Relaxed surfaces of Ti2WIn (P4/mmm)

Miller indices refer to the conventional cell with roughly a = 3.3 Å, c = 6.5 Å. A slab's termination, or an adsorbate's site, needn't be the most stable one. Unless it was free, the lattice is the bulk crystal's, which may come from another functional.

A (110) slab with In4Ti4 beyond the crystal's formula (In8Ti12W4), relaxed in r2SCAN:
24
Lattice="4.6559 0 0 0 6.4223 0 0 0 26.3799" pbc="T T F"
In 0 0 6.898
In 0 3.211 7.233
Ti 2.328 1.458 7.494
Ti 2.328 4.964 7.494
W 2.328 0 9.671
Ti 0 1.426 9.718
In 2.328 3.211 9.748
Ti 0 4.997 9.718
W 0 0 12.016
Ti 2.328 1.415 12.032
In 0 3.211 12.035
Ti 2.328 5.007 12.032
Ti 0 1.415 14.348
In 2.328 3.211 14.345
Ti 0 5.007 14.348
W 2.328 0 14.364
In 0 3.211 16.632
W 0 0 16.708
Ti 2.328 1.426 16.662
Ti 2.328 4.997 16.662
Ti 0 1.458 18.886
Ti 0 4.964 18.886
In 2.328 3.211 19.147
In 2.328 0 19.481

A (110) slab with In4Ti4 beyond the crystal's formula (In12Ti20W8), relaxed in r2SCAN:
40
Lattice="6.4223 0 0 0 9.3119 0 0 0 24.0519" pbc="T T F"
In 0 4.656 6.902
In 3.211 0 7.089
In 3.211 4.656 7.31
Ti 1.403 2.223 7.444
Ti 5.02 2.223 7.444
Ti 1.403 7.089 7.444
Ti 5.02 7.089 7.444
W 0 0 7.487
Ti 1.44 0 9.682
Ti 4.982 0 9.682
W 0 2.334 9.699
In 3.211 2.348 9.701
Ti 1.41 4.656 9.714
Ti 5.013 4.656 9.714
W 0 6.978 9.699
In 3.211 6.964 9.701
W 0 0 12.032
In 3.211 0 12.029
Ti 1.419 2.328 12.026
Ti 5.003 2.328 12.026
W 0 4.656 12.02
In 3.211 4.656 12.023
Ti 1.419 6.984 12.026
Ti 5.003 6.984 12.026
Ti 1.41 0 14.338
Ti 5.013 0 14.338
W 0 2.322 14.353
In 3.211 2.308 14.351
Ti 1.44 4.656 14.37
Ti 4.982 4.656 14.37
W 0 6.99 14.353
In 3.211 7.004 14.351
Ti 1.403 2.433 16.608
Ti 5.02 2.433 16.608
W 0 4.656 16.565
Ti 1.403 6.879 16.608
Ti 5.02 6.879 16.608
In 3.211 0 16.742
In 3.211 4.656 16.963
In 0 0 17.15

A (110) slab with In4Ti4 beyond the crystal's formula (In12Ti20W8), relaxed in r2SCAN:
40
Lattice="4.6559 0 0 0 12.8445 0 0 0 24.0519" pbc="T T F"
In 0 0 6.828
In 0 3.317 7.198
In 0 9.528 7.198
Ti 2.328 5.045 7.422
Ti 2.328 7.799 7.422
Ti 2.328 1.453 7.494
W 0 6.422 7.518
Ti 2.328 11.391 7.494
W 2.328 0 9.669
Ti 0 1.429 9.686
In 2.328 3.229 9.717
Ti 0 4.988 9.692
W 2.328 6.422 9.735
Ti 0 7.856 9.692
In 2.328 9.615 9.717
Ti 0 11.416 9.686
W 0 0 12.026
Ti 2.328 1.419 12.026
In 0 3.203 12.026
Ti 2.328 5.004 12.026
W 0 6.422 12.026
Ti 2.328 7.841 12.026
In 0 9.641 12.026
Ti 2.328 11.426 12.026
In 2.328 3.229 14.335
W 2.328 6.422 14.317
In 2.328 9.615 14.335
W 2.328 0 14.383
Ti 0 1.429 14.366
Ti 0 4.988 14.36
Ti 0 7.856 14.36
Ti 0 11.416 14.366
W 0 6.422 16.534
Ti 2.328 1.453 16.557
Ti 2.328 5.045 16.63
Ti 2.328 7.799 16.63
Ti 2.328 11.391 16.557
In 0 3.317 16.854
In 0 9.528 16.854
In 0 0 17.224

A (110) slab with In2Ti6 beyond the crystal's formula (In6Ti14W4), relaxed in r2SCAN:
24
Lattice="4.6559 0 0 0 6.4223 0 0 0 26.3799" pbc="T T F"
In 0 3.211 7.213
Ti 0 0 7.323
Ti 2.328 1.42 7.448
Ti 2.328 5.003 7.448
W 2.328 0 9.671
Ti 0 1.441 9.716
In 2.328 3.211 9.711
Ti 0 4.981 9.716
W 0 0 12.018
Ti 2.328 1.422 12.03
In 0 3.211 12.029
Ti 2.328 5 12.03
W 2.328 0 14.362
Ti 0 1.422 14.35
In 2.328 3.211 14.351
Ti 0 5 14.35
W 0 0 16.709
Ti 2.328 1.441 16.664
In 0 3.211 16.669
Ti 2.328 4.981 16.664
Ti 0 1.42 18.932
Ti 0 5.003 18.932
Ti 2.328 0 19.057
In 2.328 3.211 19.167
